Relaxed structures: Al0.875Ga0.125Sb/InAs0.875Sb0.125 on AlSb(001)

Each layer is strained to the substrate's lattice, and an alloy is one quasirandom cell.

A superlattice of the two layers (Al21As21Ga3In24Sb27), relaxed in r2SCAN:
96
Lattice="8.7186 0 0 0 8.7186 0 0 0 36.793" pbc="T T T"
Al 4.334 0 0.782
Al 0.003 4.369 0.761
Ga 4.356 4.361 0.781
Al 0.024 8.709 0.8
Sb 2.179 4.362 2.304
Sb 6.538 4.363 2.294
Sb 2.184 8.716 2.343
Sb 6.534 8.715 2.295
Al 6.535 2.178 3.831
Al 6.533 6.541 3.836
Al 2.183 2.186 3.852
Al 2.185 6.533 3.854
Sb 4.366 2.182 5.386
Sb 8.711 2.184 5.382
Sb 4.363 6.536 5.388
Sb 8.714 6.535 5.379
Al 4.364 4.361 6.926
Al 8.714 4.362 6.923
Al 4.362 8.717 6.923
Al 8.716 8.716 6.921
Sb 2.181 0.001 8.46
Sb 2.179 4.358 8.455
Sb 6.54 4.366 8.464
Sb 6.538 8.712 8.468
Al 2.18 2.183 10
Al 6.538 2.185 9.999
Al 2.18 6.535 9.995
Ga 6.537 6.534 9.996
Sb 4.362 2.19 11.537
Sb 8.716 2.183 11.534
Sb 4.369 6.53 11.53
Sb 8.709 6.535 11.524
Al 4.372 0 13.06
Ga 4.363 4.362 13.071
Al 8.715 4.362 13.073
Al 8.706 8.715 13.059
Sb 2.188 4.363 14.606
Sb 6.531 4.361 14.616
Sb 2.18 8.713 14.566
Sb 6.539 8.717 14.618
Al 2.183 2.156 16.119
Al 2.192 6.561 16.13
Al 6.537 2.18 16.159
Al 6.528 6.538 16.166
Sb 0.019 2.158 17.659
Sb 4.341 2.151 17.66
Sb 0.018 6.563 17.654
Sb 4.342 6.563 17.675
In 0.1 4.364 19.356
In 4.253 4.355 19.363
In 0.005 8.717 19.445
In 4.357 0.001 19.455
Sb 6.537 4.365 20.945
As 2.177 4.363 20.973
As 2.18 8.716 20.967
As 6.54 8.717 20.965
In 2.186 2.175 22.48
In 2.181 6.546 22.495
In 6.531 2.1 22.552
In 6.536 6.624 22.566
As 0.016 2.166 23.995
As 4.342 2.167 24.035
As 0.016 6.553 24.035
As 4.343 6.553 24.043
In 0.011 0.022 25.524
In 0 4.339 25.503
In 4.36 4.358 25.538
In 4.348 0.003 25.558
As 2.163 0.021 27.032
As 6.556 0.02 27.036
As 2.163 4.338 27.033
As 6.558 4.338 27.034
In 6.63 6.537 28.509
In 2.095 6.551 28.486
In 2.174 2.166 28.569
In 6.545 2.18 28.59
As 0.015 2.163 30.095
As 4.345 2.154 30.091
As 0.018 6.56 30.096
Sb 4.349 6.553 30.101
In 0.084 4.358 31.568
In 0.006 0.008 31.65
In 4.359 0.088 31.738
In 4.261 4.258 31.656
As 2.16 0.019 33.209
As 6.563 0.023 33.21
As 2.149 4.341 33.214
Sb 6.557 4.344 33.21
In 2.155 2.176 34.744
In 2.18 6.544 34.706
In 6.562 2.095 34.83
In 6.537 6.63 34.79
As 0.022 2.161 36.33
As 4.337 2.165 36.28
As 0.021 6.558 36.28
As 4.337 6.555 36.275
